Relaxed structures from a DFT study of Cl on O's site in amorphous In-Ga-Zn oxide (In:Ga:Zn = 1:4:1)

They can include metastable forms and reference structures, such as a clean host or a free molecule. Learned potentials proposed many of the starting structures, and made any amorphous part.

A periodic cell (ClGa48In12O101Zn12, charge -1), relaxed in HSE06:
174
Lattice="12.9534 0 0 0 12.9534 0 0 0 12.9534" pbc="T T T"
Zn 9.499 3.374 0.027
Ga 5.798 3.924 0
O 4.53 5.327 0.12
O 12.177 5.284 0.093
O 1.674 9.038 0.247
Ga 0.216 10.129 0.331
O 8.803 9.299 0.389
O 9.816 6.66 0.668
O 2.664 3.382 0.964
Zn 7.432 10.604 1.03
Ga 2.895 5.352 1.154
Zn 10.514 8.433 1.267
Cl 7.108 6.196 1.476
O 1.48 0.052 1.607
In 7.247 1.758 1.622
Ga 9.855 12.532 1.639
O 9.288 1.348 1.832
O 5.903 3.33 1.773
O 10.269 3.776 1.762
O 5.72 11.498 1.758
In 12.417 4.646 2.007
Zn 2.393 8.695 2.002
In 3.412 11.895 1.973
O 0.373 10.636 2.101
O 11.51 0.142 2.171
O 12.749 2.623 2.173
O 3.325 6.844 2.321
In 1.875 2.012 2.442
O 1.407 5.197 2.424
O 8.511 11.573 2.375
Ga 10.988 2.032 2.491
O 3.59 10.003 2.733
O 3.711 0.821 2.827
In 9.289 5.385 2.79
Ga 0.076 12.331 2.913
O 11.012 8.902 2.987
Zn 5.571 10.088 3.129
O 1.105 7.958 3.23
Zn 6.037 4.513 3.413
Zn 4.602 7.777 3.352
O 6.744 0.929 3.484
O 11.293 5.643 3.476
O 8.742 7.278 3.605
Ga 1.876 6.382 3.761
In 12.818 9.418 3.816
Ga 5.027 1.473 3.889
Ga 7.758 12.352 3.866
O 7.952 4.165 3.954
Ga 6.965 7.708 4.008
O 1.044 0.491 4.068
O 11.154 2.095 4.347
O 1.737 2.996 4.296
O 4.787 3.241 4.25
O 5.723 6.308 4.332
Ga 9.896 8.497 4.363
O 12.233 11.399 4.425
O 6.625 11.188 4.744
Zn 0.112 2.061 4.854
O 3.15 5.508 4.886
O 9.185 12.798 4.942
Ga 3.196 3.697 5.048
O 9.235 10.064 4.993
Ga 11.867 6.14 5.124
Zn 2.573 12.874 5.125
O 3.729 8.168 5.172
O 3.524 11.184 5.326
O 0.73 6.267 5.365
O 11.221 7.842 5.527
O 4.42 0.826 5.565
Ga 10.144 1.302 5.624
O 0.993 9.703 5.68
Ga 7.973 3.813 5.764
O 7.452 8.18 5.752
Ga 4.273 6.567 5.897
Ga 2.839 9.593 5.937
Ga 7.567 10.004 6.01
Ga 0.109 11.309 6.076
Ga 10.044 11.444 6.059
In 5.216 11.899 6.324
O 9.152 2.53 6.516
O 11.411 4.976 6.451
O 8.495 5.405 6.532
O 1.324 12.548 6.642
O 6.589 2.974 6.674
O 12.721 2.149 6.802
O 3.493 3.172 6.786
O 10.87 0.101 6.85
O 11.546 10.606 6.889
Ga 5.042 2.004 6.966
O 5.929 10.05 6.977
Ga 1.312 6.213 7.124
O 5.465 6.016 7.167
O 8.671 10.911 7.261
In 7.285 6.886 7.355
O 6.356 0.446 7.454
Ga 12.331 3.778 7.538
In 11.69 8.699 7.471
O 3.067 6.489 7.554
Ga 0.662 0.825 7.796
O 1.067 4.493 7.763
O 2.888 9.388 7.807
In 9.995 5.558 7.955
In 7.867 1.811 8.104
O 0.185 7.335 8.078
O 4.283 11.948 8.234
Ga 2.418 3.311 8.302
O 10.126 7.654 8.271
O 4.446 1.658 8.728
Ga 4.626 5.381 8.716
Ga 10.964 0.173 8.782
O 7.27 8.459 8.769
Ga 6.125 9.892 8.763
O 12.764 12.525 8.832
O 9.096 0.21 8.974
O 1.478 1.913 8.986
O 11.282 4.303 8.962
Zn 3.383 7.869 9.016
Ga 3.265 10.699 8.993
Ga 8.539 11.409 9.024
Ga 5.529 0.043 9.22
O 6.027 4.173 9.159
O 8.288 6.134 9.19
O 8.642 3.369 9.35
O 3.505 4.117 9.489
O 6.774 11.467 9.465
O 11.437 1.791 9.616
Ga 8.896 8.07 9.625
O 12.466 9.546 9.612
Ga 0.216 7.871 9.88
O 4.676 9.584 9.905
O 6.681 1.546 10.042
Ga 5.015 2.856 9.984
O 4.671 6.693 9.986
O 9.145 9.95 10.034
Ga 10.3 3.164 10.136
Ga 7.542 4.706 10.062
Ga 0.029 11.254 10.199
O 2.078 11.434 10.157
O 1.964 8.013 10.36
O 11.012 11.937 10.458
Zn 0.306 2.077 10.631
O 12.426 6.525 10.895
O 4.767 12.745 10.918
O 1.261 3.703 11.323
O 9.594 7.49 11.254
Ga 2.988 12.571 11.332
O 9.482 1.714 11.543
O 10.024 4.475 11.471
Ga 7.627 1.473 11.594
O 6.638 5.074 11.623
Ga 5.499 9.182 11.591
Ga 10.772 0.381 11.686
Ga 5.302 6.451 11.745
O 2.086 1.16 11.752
O 4.599 2.854 11.789
Ga 0.589 5.319 11.837
O 6.744 7.776 11.771
In 10.149 10.258 11.78
Ga 10.794 6.117 12.004
Ga 2.481 7.871 12.09
O 0.269 11.493 12.056
O 12.207 1.365 12.168
Ga 2.748 2.877 12.155
O 6.394 10.567 12.269
O 4.271 8.055 12.354
O 1.999 6.173 12.639
Ga 5.489 12.12 12.637
Ga 8.348 7.595 12.702
O 7.548 2.943 12.759
O 11.614 9.269 12.833
O 9.966 12.08 12.835
Zn 0.59 0.301 12.934
O 6.867 0.401 12.919
O 3.643 11.83 12.904

A periodic cell (Ga48In12O102Zn12), relaxed in r2SCAN:
174
Lattice="12.9534 0 0 0 12.9534 0 0 0 12.9534" pbc="T T T"
O 12.151 5.397 0.116
O 4.696 5.391 0.186
Ga 0.203 10.085 0.3
O 1.575 8.889 0.376
O 8.85 9.275 0.381
O 9.524 6.556 0.702
O 2.691 3.369 0.967
O 5.165 0.256 1.084
Ga 2.985 5.344 1.11
Zn 10.495 8.402 1.199
In 6.951 1.426 1.388
Zn 7.282 10.038 1.418
O 1.432 0.109 1.516
In 3.395 12.138 1.644
Ga 9.624 12.532 1.577
O 9.107 1.357 1.728
O 6.11 3.393 1.685
O 10.268 3.714 1.654
In 12.558 4.589 1.954
Zn 2.622 8.819 2.018
O 0.272 10.672 2.042
O 12.694 2.568 2.117
O 11.31 0.119 2.198
O 3.501 6.859 2.245
O 8.226 11.577 2.296
Ga 10.879 1.994 2.421
O 1.503 5.287 2.376
In 1.805 2.006 2.465
In 9.497 5.372 2.614
Zn 5.22 7.503 2.567
O 3.614 10.326 2.562
O 6.285 8.991 2.707
O 11.052 8.799 2.919
Ga 12.891 12.343 2.855
O 3.439 0.682 3.204
Zn 5.99 4.362 3.308
O 1.383 8.105 3.323
O 11.446 5.617 3.389
O 6.663 0.874 3.505
Ga 1.976 6.442 3.735
O 8.879 7.085 3.664
In 12.864 9.404 3.755
Ga 4.958 1.378 3.944
Zn 4.958 9.971 3.888
Ga 7.643 12.281 3.902
O 0.856 0.531 3.999
O 7.927 4.503 4.008
O 5.864 6.244 4.128
O 4.7 3.188 4.154
O 11.032 2.154 4.278
O 1.638 3.103 4.279
Ga 9.936 8.471 4.308
O 12.202 11.334 4.385
Zn 0.008 2.104 4.799
O 3.243 5.582 4.836
Ga 7.602 6.475 4.821
O 6.548 11.089 4.827
O 9.124 12.729 4.894
Zn 2.56 12.808 4.902
Ga 3.149 3.746 5.009
O 9.157 9.954 4.987
Ga 11.94 6.116 5.069
O 3.992 8.383 5.117
O 0.796 6.254 5.343
O 3.598 11.085 5.289
Ga 10.092 1.261 5.54
Ga 4.541 6.688 5.52
O 11.267 7.814 5.472
O 4.422 0.782 5.65
Ga 7.937 3.758 5.744
O 0.97 9.669 5.743
O 7.387 7.972 5.937
Ga 2.818 9.547 5.999
Ga 7.518 9.835 6.033
Ga 0.082 11.317 6.039
Ga 9.97 11.397 6.044
O 11.322 4.944 6.34
O 8.264 5.505 6.408
In 5.227 11.864 6.413
O 9.139 2.539 6.455
O 1.37 12.539 6.503
O 6.548 2.958 6.618
O 12.665 2.123 6.735
O 3.482 3.231 6.746
O 10.788 0.091 6.791
O 11.5 10.617 6.839
Ga 4.991 2.013 6.95
O 5.39 5.984 6.992
Ga 1.326 6.167 7.134
O 5.944 9.965 7.117
O 8.617 10.852 7.258
In 11.771 8.715 7.401
O 6.382 0.402 7.469
Ga 12.238 3.741 7.496
Ga 0.678 0.797 7.682
O 0.994 4.435 7.706
O 3.013 6.459 7.714
In 7.007 6.947 7.731
In 9.947 5.652 7.81
O 2.893 9.349 7.853
In 7.863 1.79 8.056
O 0.153 7.273 8.055
O 10.123 7.72 8.191
Ga 2.371 3.286 8.254
O 4.313 11.905 8.303
Ga 4.452 5.407 8.579
Ga 10.97 0.203 8.717
O 4.412 1.674 8.692
O 12.742 12.479 8.673
O 1.486 1.847 8.919
O 11.196 4.384 8.879
Ga 6.092 9.943 8.936
O 9.094 0.229 8.969
Ga 3.239 10.674 9.029
Ga 8.534 11.425 9.009
O 5.976 4.273 9.119
Zn 3.351 7.86 9.092
O 7.237 8.499 9.067
Ga 5.534 0.087 9.226
O 8.32 6.12 9.161
O 8.622 3.364 9.294
O 11.485 1.868 9.434
O 3.437 4.114 9.457
O 12.438 9.522 9.531
Ga 9.005 8.155 9.598
O 6.801 11.508 9.601
Ga 0.174 7.84 9.848
O 6.656 1.602 9.928
Ga 4.974 2.918 9.922
O 4.785 6.718 9.881
Ga 7.536 4.683 10.041
O 9.22 9.991 10.019
O 1.993 11.49 10.046
Ga 10.308 3.182 10.068
O 4.627 9.666 10.073
Ga 0.002 11.25 10.111
O 1.903 8.038 10.39
O 11.042 11.982 10.397
Zn 0.313 2.058 10.526
O 12.395 6.459 10.835
O 4.748 12.844 10.917
O 9.619 7.468 11.236
O 1.216 3.646 11.33
Ga 2.969 12.48 11.309
Ga 7.752 1.417 11.37
O 9.588 1.761 11.427
O 9.99 4.44 11.458
O 6.762 5.182 11.642
Ga 10.808 0.376 11.676
O 2.128 1.115 11.729
O 4.585 2.945 11.737
Ga 5.318 6.497 11.693
Ga 0.56 5.279 11.811
In 10.19 10.291 11.787
Ga 10.761 6.055 11.939
Ga 5.263 9.329 11.868
O 6.621 7.869 12.029
O 0.225 11.43 11.998
O 12.249 1.378 12.07
Ga 2.364 7.823 12.13
Ga 2.741 2.834 12.151
O 4.155 7.98 12.359
O 7.327 0.114 12.542
Ga 5.605 12.285 12.494
O 7.461 2.821 12.577
O 2.048 6.054 12.561
Ga 8.328 7.644 12.595
O 3.52 11.393 12.661
Zn 0.59 0.259 12.82
O 11.625 9.16 12.765
O 6.177 10.548 12.79
O 10.098 12.068 12.844
Zn 9.379 3.257 12.94
Ga 5.87 3.919 12.859
